Relaxed structures from a DFT study of these cases:
- the reaction Zr(hfac)* + F* + Hhfac(g) → Zr(hfac)2* + HF(g) at a top Zr atom (originally bonded to 6 F) on β-ZrF4(-111)
- the reaction Zr(hfac)2* + 2 F* → Zr vacancy + ZrF2(hfac)2(g) at a top Zr atom (originally bonded to 6 F) on β-ZrF4(-111)
- the reaction Zr* + 4 F* → Zr vacancy + ZrF4(g) at a top Zr atom (originally bonded to 6 F) on β-ZrF4(-111)
- the reaction Zr* + 4 F* + 2 Hhfac(g) → Zr vacancy + ZrF2(hfac)2(g) + 2 HF(g) at a top Zr atom (originally bonded to 6 F) on β-ZrF4(-111)
- the etch reaction ZrF4(s) + 2 Hhfac(g) → ZrF2(hfac)2(g) + 2 HF(g) of bulk ZrF4 (C2/c)
- a top Zr atom (originally bonded to 6 F) carrying 1 hfac (the surface has 1 F fewer) on β-ZrF4(-111)
- a top Zr atom (originally bonded to 6 F) carrying 2 hfac (the surface has 2 F fewer) on β-ZrF4(-111)

They can include metastable forms and reference structures, such as a clean host or a free molecule. Learned potentials proposed many of the starting structures, and made any amorphous part.

A slab (C10F118H2O4Zr27), relaxed in r2SCAN+rVV10 with the first 40 atoms held:
161
Lattice="12.5928 0 0 -5.6259 14.2797 0 0 0 30" pbc="T T F"
F 6.562 5.092 6
F 6.148 13.282 6.018
F -0.37 8.184 6.238
F 1.135 10.67 6.421
F 6.27 8.835 6.526
F -0.159 4.394 6.559
F 0.443 13.901 6.705
F 3.51 0.959 6.776
F 0.489 1.557 6.794
F 4.364 11.042 6.801
F -3.847 11.376 6.829
F 8.179 2.036 6.931
F 2.119 6.652 6.933
F -2.265 6.295 7.135
F 5.268 2.695 7.272
Zr 12.093 0.12 7.498
Zr 0.02 9.569 7.461
F -1.667 10.677 7.642
F 10.385 1.208 7.726
Zr 5.885 4.556 7.659
F 4.163 5.598 7.713
Zr 5.387 9.849 7.846
Zr 4.942 0.502 7.925
Zr -1.109 5.087 8.024
F 9.955 3.728 8.215
F 3.912 8.376 8.154
F -2.123 13.208 8.306
F -4.617 13.315 8.34
F 6.993 10.913 8.529
F 7.528 3.866 8.616
F 1.436 8.527 8.563
Zr -3.421 11.593 8.655
F 5.202 13.104 8.728
Zr 8.681 2.07 8.759
F 0.542 6.084 8.799
Zr 2.582 6.747 8.757
F -1.248 8.412 8.835
F 6.688 1.378 8.873
F 6.454 6.139 8.859
F 0.396 10.797 9.154
F 6.277 8.595 9.322
F -0.349 3.623 9.445
F -3.419 9.608 9.377
F 0.063 13.395 9.416
F 8.823 0.093 9.463
F -0.108 1.024 9.473
F 3.898 1.64 9.51
F 4.394 10.824 9.527
F 5.007 4.017 9.555
F 2.64 4.779 9.656
F -1.946 6.075 9.775
F 4.336 6.821 10.072
F 8.291 7.271 10.118
F 10.334 2.097 10.23
F -1.763 11.546 10.18
F 2.153 12.144 10.189
Zr -2.423 8.014 10.405
Zr 4.082 12.669 10.367
F -4.295 12.062 10.603
Zr 6.254 7.149 10.717
F 7.929 2.618 10.818
Zr 3.635 3.211 10.806
F 1.881 7.26 10.805
Zr 0.149 11.917 10.841
F 1.609 2.769 10.879
Zr -0.384 2.276 11.039
F -0.486 7.975 11.097
F 5.943 12.912 11.135
F 6.84 5.185 11.225
F 0.883 9.959 11.421
F 5.588 2.901 11.595
F 5.686 9.018 11.588
F -2.549 9.389 11.805
F -0.423 13.717 11.784
F 0.398 0.549 11.878
F -0.719 4.155 11.874
F 3.595 13.999 11.908
F 4.061 11.33 11.967
F 9.264 4.287 12.078
F -2.577 6.753 12.128
F 3.518 1.706 12.177
F 3.541 4.677 12.157
F 3.167 8.949 12.208
F -3.033 13.61 12.302
F 5.071 6.696 12.416
F 7.473 7.422 12.403
Zr 7.278 3.641 12.491
Zr 1.074 8.198 12.468
F -0.93 11.355 12.532
F 1.485 12.113 12.549
Zr -4.982 12.808 12.508
F 10.878 1.848 12.626
F -0.115 6.553 13.013
F -3.773 11.183 13.057
F 6.297 11.215 13.107
Zr -1.793 5.206 13.304
Zr 4.772 9.741 13.262
F 8.195 2.046 13.428
F 2.332 6.765 13.431
Zr 4.198 0.069 13.528
F -0.725 8.899 13.537
F 0.721 2.548 13.552
F 5.624 13.679 13.563
F 5.583 4.278 13.653
Zr 9.726 0.606 13.808
F 5.594 1.414 13.751
F 7.866 5.208 13.804
F 1.592 9.643 13.943
Zr -2.111 10.416 14.007
Zr 4.085 5.817 14.074
F 9.127 8.78 14.064
F 6.499 8.947 14.223
F -4.638 13.299 14.304
F 10.117 3.756 14.368
F 4.154 8.17 14.359
F -2.08 12.551 14.406
F 2.84 13.443 14.432
F 2.753 4.191 14.454
F -0.194 4.7 14.497
Zr 7.832 7.266 14.497
F 3.649 10.951 14.46
F 0.26 13.303 14.482
Zr 1.545 11.68 14.598
F 3.03 1.052 14.697
F 9.844 6.432 14.665
F 5.985 6.47 14.814
F -0.256 10.873 15.043
Zr 1.094 3.233 15.386
F 10.046 1.208 15.553
F -2.639 10.36 15.818
O 0.564 1.218 15.938
F 3.806 6 15.918
F 1.274 7.835 16.014
F 6.073 13.316 16.284
F 7.962 7.505 16.355
F 1.951 11.793 16.432
O 1.301 5.103 16.494
O -0.622 3.289 16.683
C 1.01 0.403 16.78
O 2.597 2.751 16.779
F 9.004 3.955 16.881
C 0.45 5.872 17.006
F -4.718 12.319 16.962
F 5.239 1.816 17.118
C 7.135 13.425 17.072
C -1.267 4.221 17.243
C 0.956 7.308 17.216
C 2.926 1.704 17.42
C -0.848 5.536 17.387
C 2.189 0.542 17.519
C 9.956 3.812 17.816
F 0.03 8.097 17.768
H -1.485 6.263 17.865
F 2.043 7.324 17.979
C 4.302 1.806 18.081
F 9.969 2.547 18.219
H -3.102 14.015 18.152
F 6.7 13.503 18.345
F 4.415 2.933 18.784
F 4.552 0.773 18.892
F 9.621 4.587 18.857

A slab (C10F118H2O4Zr27), relaxed in r2SCAN+rVV10 with the first 40 atoms held:
161
Lattice="12.5928 0 0 -5.6259 14.2797 0 0 0 30" pbc="T T F"
F 6.562 5.092 6
F 6.148 13.282 6.018
F -0.37 8.184 6.238
F 1.135 10.67 6.421
F 6.27 8.835 6.526
F -0.159 4.394 6.559
F 0.443 13.901 6.705
F 3.51 0.959 6.776
F 0.489 1.557 6.794
F 4.364 11.042 6.801
F -3.847 11.376 6.829
F 8.179 2.036 6.931
F 2.119 6.652 6.933
F -2.265 6.295 7.135
F 5.268 2.695 7.272
Zr 12.093 0.12 7.498
Zr 0.02 9.569 7.461
F -1.667 10.677 7.642
F 10.385 1.208 7.726
Zr 5.885 4.556 7.659
F 4.163 5.598 7.713
Zr 5.387 9.849 7.846
Zr 4.942 0.502 7.925
Zr -1.109 5.087 8.024
F 9.955 3.728 8.215
F 3.912 8.376 8.154
F -2.123 13.208 8.306
F -4.617 13.315 8.34
F 6.993 10.913 8.529
F 7.528 3.866 8.616
F 1.436 8.527 8.563
Zr -3.421 11.593 8.655
F 5.202 13.104 8.728
Zr 8.681 2.07 8.759
F 0.542 6.084 8.799
Zr 2.582 6.747 8.757
F -1.248 8.412 8.835
F 6.688 1.378 8.873
F 6.454 6.139 8.859
F 0.396 10.797 9.154
F 6.255 8.586 9.333
F -0.083 1.127 9.41
F -3.423 9.611 9.36
F 0.055 13.386 9.427
F 8.806 0.082 9.45
F 3.918 1.639 9.511
F -0.381 3.719 9.542
F 4.386 10.834 9.533
F 5.02 4.031 9.586
F 2.656 4.786 9.689
F -1.988 6.089 9.774
F 4.318 6.818 10.064
F 8.276 7.317 10.119
F 10.354 2.097 10.203
F -1.768 11.535 10.168
F 2.146 12.133 10.199
Zr -2.439 8.034 10.395
Zr 4.069 12.689 10.375
F -4.278 12.031 10.626
Zr 6.238 7.108 10.717
F 7.956 2.592 10.763
Zr 3.652 3.193 10.831
F 1.855 7.264 10.8
Zr 0.139 11.899 10.837
F 1.634 2.733 10.852
Zr -0.379 2.292 11.064
F 5.975 12.77 11.064
F 6.982 5.174 11.184
F -0.534 7.811 11.179
F 0.74 9.893 11.425
F 5.625 2.848 11.599
F 5.593 8.94 11.574
F 0.324 0.451 11.711
F -2.533 9.437 11.788
F -0.366 13.748 11.793
F 3.677 14.044 11.9
F -0.643 4.138 12.033
F 4.041 11.345 11.998
F 9.395 4.189 12.056
F 9.875 6.801 12.116
F 3.542 1.639 12.163
F 3.5 4.579 12.249
F 3.081 8.991 12.193
F -3.018 13.551 12.266
Zr 7.346 3.608 12.448
F 5.084 6.546 12.378
F 7.415 7.43 12.42
Zr 1.075 8.159 12.49
F -1.005 11.439 12.539
F 1.45 11.998 12.519
Zr -5.026 12.791 12.461
F 10.845 1.823 12.573
F 6.37 11.105 13.003
F -0.179 6.391 13.158
Zr 4.768 9.747 13.234
F -3.797 11.283 13.219
Zr -1.894 5.287 13.253
F 8.282 2.048 13.372
F 0.773 2.312 13.422
F 2.309 6.721 13.383
F -0.742 8.859 13.533
F 5.551 13.384 13.498
Zr -1.412 14.278 13.491
F 5.838 4.264 13.591
F 8.112 5.236 13.76
Zr 9.84 0.57 13.903
F 5.45 1.408 13.913
F 9.093 8.829 14.021
F 1.573 9.578 13.991
Zr -2.095 10.413 14.026
Zr 4.101 5.771 14.135
F -4.713 13.842 14.079
F 4.188 8.159 14.249
F 6.491 8.933 14.248
F 2.917 13.281 14.264
F 0.297 13.274 14.399
F 10.611 3.903 14.546
Zr 7.84 7.292 14.501
F 3.656 10.866 14.518
F -2.101 12.599 14.493
F 2.86 0.995 14.634
Zr 1.595 11.655 14.588
F 3.516 4.047 14.723
F 9.906 6.553 14.678
F 11.571 1.147 14.89
F 6.011 6.389 14.867
F -0.251 10.884 14.997
Zr 0.964 1.674 15.339
F 9.19 1.053 15.622
O 0.812 3.791 15.634
F 0.296 6.502 15.654
F 3.461 6.327 15.838
F -2.584 10.301 15.838
F 7.051 11.543 15.936
F 7.945 7.576 16.348
F 1.929 11.826 16.431
O -4.691 14.13 16.493
C 1.093 4.498 16.656
O 2.496 2.053 16.821
C 0.271 5.784 16.791
F -1.006 5.457 17.029
O -0.314 2.086 17.114
C 6.958 13.571 17.12
C 7.091 12.044 17.193
C 2.728 3.015 17.589
C 2.021 4.213 17.636
C 11.48 1.324 17.715
F -4.347 11.691 17.743
C 5.878 14.208 17.712
F 9.845 3.022 17.841
F 0.698 6.565 17.78
F 6.095 11.479 17.881
H 5.123 13.645 18.236
F 4.597 1.736 18.299
H 2.26 4.952 18.383
F 4.722 3.888 18.513
C 10.437 2.07 18.56
C 3.9 2.831 18.567
F 9.497 1.251 19.041
F 11.055 2.655 19.6
F 3.427 2.742 19.822

A slab (C10F118H2O4Zr27), relaxed in r2SCAN+rVV10 with the first 40 atoms held:
161
Lattice="12.5928 0 0 -5.6259 14.2797 0 0 0 30" pbc="T T F"
F 6.562 5.092 6
F 6.148 13.282 6.018
F -0.37 8.184 6.238
F 1.135 10.67 6.421
F 6.27 8.835 6.526
F -0.159 4.394 6.559
F 0.443 13.901 6.705
F 3.51 0.959 6.776
F 0.489 1.557 6.794
F 4.364 11.042 6.801
F -3.847 11.376 6.829
F 8.179 2.036 6.931
F 2.119 6.652 6.933
F -2.265 6.295 7.135
F 5.268 2.695 7.272
Zr 12.093 0.12 7.498
Zr 0.02 9.569 7.461
F -1.667 10.677 7.642
F 10.385 1.208 7.726
Zr 5.885 4.556 7.659
F 4.163 5.598 7.713
Zr 5.387 9.849 7.846
Zr 4.942 0.502 7.925
Zr -1.109 5.087 8.024
F 9.955 3.728 8.215
F 3.912 8.376 8.154
F -2.123 13.208 8.306
F -4.617 13.315 8.34
F 6.993 10.913 8.529
F 7.528 3.866 8.616
F 1.436 8.527 8.563
Zr -3.421 11.593 8.655
F 5.202 13.104 8.728
Zr 8.681 2.07 8.759
F 0.542 6.084 8.799
Zr 2.582 6.747 8.757
F -1.248 8.412 8.835
F 6.688 1.378 8.873
F 6.454 6.139 8.859
F 0.396 10.797 9.154
F 6.263 8.591 9.331
F 8.8 0.078 9.441
F -0.087 1.141 9.411
F -3.42 9.609 9.363
F 0.051 13.383 9.43
F 3.915 1.632 9.502
F 4.378 10.834 9.528
F -0.387 3.73 9.556
F 5.021 4.025 9.579
F 2.651 4.782 9.664
F -1.993 6.084 9.765
F 4.317 6.818 10.065
F 8.28 7.311 10.109
F 10.35 2.1 10.2
F -1.773 11.534 10.17
F 2.136 12.13 10.204
Zr -2.438 8.022 10.395
Zr 4.059 12.689 10.369
F -4.284 12.03 10.621
Zr 6.239 7.116 10.711
F 7.947 2.594 10.766
F 1.63 2.736 10.835
Zr 3.646 3.19 10.815
F 1.848 7.263 10.81
Zr 0.13 11.894 10.839
Zr -0.382 2.301 11.075
F 5.961 12.757 11.063
F 6.961 5.179 11.184
F -0.541 7.745 11.216
F 0.693 9.871 11.429
F 5.617 2.844 11.599
F 5.564 8.946 11.563
F 0.3 0.441 11.7
F -2.52 9.425 11.783
F -0.366 13.751 11.793
F 3.659 14.041 11.893
F -0.673 4.164 12.04
F 9.37 4.19 12.049
F 4.025 11.344 11.994
F 3.535 1.64 12.148
F 9.871 6.775 12.109
F 3.515 4.608 12.191
F 3.048 8.997 12.195
F -3.032 13.556 12.259
Zr 7.332 3.612 12.447
F 5.096 6.565 12.38
F 7.42 7.466 12.404
Zr 1.061 8.149 12.507
F -1.023 11.453 12.546
F 1.437 11.975 12.52
Zr 7.553 12.788 12.454
F 10.815 1.825 12.56
F 6.352 11.111 13.006
Zr 4.744 9.749 13.228
F -3.804 11.287 13.206
F 0.728 2.33 13.338
Zr -1.927 5.274 13.28
F -0.211 6.382 13.297
F 8.248 2.043 13.376
F 2.308 6.704 13.379
F -0.76 8.865 13.544
F 5.521 13.388 13.501
Zr -1.427 14.277 13.482
F 5.794 4.264 13.592
F 8.065 5.234 13.736
Zr 9.82 0.577 13.896
F 5.413 1.413 13.938
F 9.07 8.857 14.015
F 1.554 9.572 14.004
Zr -2.109 10.421 14.031
Zr 4.11 5.758 14.11
F -4.739 13.839 14.071
F 4.163 8.155 14.241
F 6.459 8.951 14.241
F 2.891 13.291 14.259
F 0.283 13.274 14.391
F 10.479 3.844 14.515
Zr 7.81 7.315 14.492
F 3.637 10.87 14.516
F -2.121 12.613 14.498
F 2.821 1.012 14.588
F 3.404 4.054 14.631
Zr 1.581 11.658 14.593
F 9.819 6.57 14.657
F 6.016 6.393 14.85
F 11.568 1.169 14.862
F -0.267 10.891 15.007
Zr 0.949 1.731 15.283
O 0.765 3.869 15.516
F 9.197 1.048 15.629
F 0.901 6.877 15.779
F -2.609 10.325 15.842
F 3.609 6.269 15.87
F 7.082 11.603 16.005
F -0.933 5.79 16.156
F 7.912 7.626 16.338
F 1.922 11.831 16.435
C 1.068 4.607 16.505
O -4.667 14.223 16.479
C 0.334 5.953 16.569
O 2.488 2.18 16.723
O -0.316 2.174 17.051
C 6.994 13.665 17.125
C 7.157 12.144 17.242
C 2.729 3.169 17.457
F 5.065 3.167 17.516
C 1.999 4.351 17.494
C 11.527 0.02 17.696
C 11.481 1.414 17.661
F 9.881 3.146 17.755
F 0.302 6.439 17.808
F -4.255 11.832 17.763
F 6.196 11.586 17.985
H 2.239 5.115 18.214
H 5.151 13.74 18.229
C 3.994 3.025 18.311
C 10.417 2.163 18.476
F 9.441 1.356 18.894
F 4.053 1.821 18.881
F 4.059 3.953 19.271
F 11 2.711 19.558

A slab (C10F118H2O4Zr27), relaxed in r2SCAN+rVV10 with the first 40 atoms held:
161
Lattice="12.5928 0 0 -5.6259 14.2797 0 0 0 30" pbc="T T F"
F 6.562 5.092 6
F 6.148 13.282 6.018
F -0.37 8.184 6.238
F 1.135 10.67 6.421
F 6.27 8.835 6.526
F -0.159 4.394 6.559
F 0.443 13.901 6.705
F 3.51 0.959 6.776
F 0.489 1.557 6.794
F 4.364 11.042 6.801
F -3.847 11.376 6.829
F 8.179 2.036 6.931
F 2.119 6.652 6.933
F -2.265 6.295 7.135
F 5.268 2.695 7.272
Zr 12.093 0.12 7.498
Zr 0.02 9.569 7.461
F -1.667 10.677 7.642
F 10.385 1.208 7.726
Zr 5.885 4.556 7.659
F 4.163 5.598 7.713
Zr 5.387 9.849 7.846
Zr 4.942 0.502 7.925
Zr -1.109 5.087 8.024
F 9.955 3.728 8.215
F 3.912 8.376 8.154
F -2.123 13.208 8.306
F -4.617 13.315 8.34
F 6.993 10.913 8.529
F 7.528 3.866 8.616
F 1.436 8.527 8.563
Zr -3.421 11.593 8.655
F 5.202 13.104 8.728
Zr 8.681 2.07 8.759
F 0.542 6.084 8.799
Zr 2.582 6.747 8.757
F -1.248 8.412 8.835
F 6.688 1.378 8.873
F 6.454 6.139 8.859
F 0.396 10.797 9.154
F 6.288 8.608 9.326
F 8.807 0.08 9.438
F -0.355 3.625 9.44
F -3.421 9.601 9.367
F -0.125 1.046 9.463
F 3.929 1.63 9.504
F 4.353 10.811 9.507
F 0.033 13.42 9.472
F 5.021 4.016 9.557
F 2.645 4.781 9.639
F -1.965 6.064 9.76
F 4.331 6.824 10.07
F 8.285 7.258 10.101
F -1.778 11.539 10.187
F 2.114 12.144 10.198
F 10.336 2.087 10.262
Zr 4.047 12.653 10.339
Zr -2.433 7.993 10.397
F -4.303 12.039 10.581
F 1.638 2.702 10.709
Zr 6.251 7.158 10.706
F 7.92 2.61 10.805
Zr 3.631 3.207 10.773
F 1.864 7.253 10.823
Zr 0.114 11.916 10.86
Zr -0.361 2.295 11.064
F -0.505 7.882 11.127
F 5.902 12.805 11.113
F 6.836 5.188 11.208
F 0.795 9.933 11.441
F 5.584 2.868 11.601
F 5.602 9.006 11.575
F 0.283 0.461 11.811
F -0.807 4.199 11.799
F -2.552 9.369 11.788
F -0.498 13.721 11.862
F 3.574 13.998 11.878
F 4.009 11.312 11.955
F 9.255 4.24 12.088
F 3.557 4.7 12.1
F -2.601 6.712 12.116
F 3.487 1.717 12.152
F 3.09 8.947 12.239
F -3.096 13.637 12.274
F 5.079 6.685 12.406
F 7.461 7.472 12.378
Zr 7.272 3.645 12.466
Zr 1.028 8.171 12.497
F 1.452 12.097 12.548
Zr 7.562 12.766 12.464
F -0.97 11.368 12.557
F 10.855 1.874 12.68
F -3.787 11.173 13.018
F 6.257 11.18 13.102
F 0.774 2.493 13.153
F -0.164 6.56 13.16
Zr -1.835 5.174 13.329
Zr 4.719 9.734 13.263
F 8.123 2.021 13.425
F 2.312 6.707 13.425
Zr 4.069 0.111 13.55
F -0.782 8.913 13.546
F 5.589 4.27 13.628
F 5.549 13.634 13.557
F 7.847 5.245 13.748
Zr 9.679 0.589 13.772
F 5.438 1.436 13.885
Zr 4.091 5.79 14.024
F 1.52 9.621 13.987
Zr -2.154 10.426 14.017
F 9.089 8.803 14.053
F 6.448 8.939 14.216
F -4.693 13.281 14.238
F 2.888 4.045 14.347
F -0.186 4.416 14.28
F 4.119 8.13 14.346
F -2.156 12.606 14.416
F 2.776 13.447 14.412
F 9.988 3.818 14.456
Zr 7.81 7.279 14.48
F 3.585 10.94 14.451
F 0.196 13.301 14.469
F 2.807 1.251 14.599
Zr 1.473 11.687 14.602
F 9.814 6.461 14.653
F 5.966 6.458 14.792
Zr 1.175 3.041 15.126
F -0.327 10.887 15.076
F 10.062 1.146 15.534
O 0.477 1.129 15.741
F -2.734 10.414 15.811
F 3.842 5.886 15.901
O 1.328 5.057 16.067
F 7.898 7.535 16.335
F 1.515 7.639 16.323
F 6.349 12.771 16.349
F 1.917 11.815 16.426
O -0.467 3.39 16.526
F -4.135 13.075 16.805
C 0.082 0.692 16.864
O 2.326 2.704 16.864
C 7.222 13.461 17.099
C 1.669 5.437 17.201
C -0.881 2.75 17.526
C 1.483 6.943 17.462
F 9.579 3.727 17.685
C -0.54 1.442 17.849
C 2.517 3.328 17.959
F 0.286 7.138 18.037
C 2.177 4.633 18.235
F 2.421 7.423 18.281
C 10.703 3.528 18.379
F 6.985 13.151 18.382
F 4.492 2.216 18.583
F -1.383 4.722 18.709
H 11.7 0.983 18.757
C 3.25 2.482 19.003
F 2.612 1.316 19.177
H 2.416 5.067 19.192
F 10.395 2.879 19.507
F 3.329 3.095 20.188
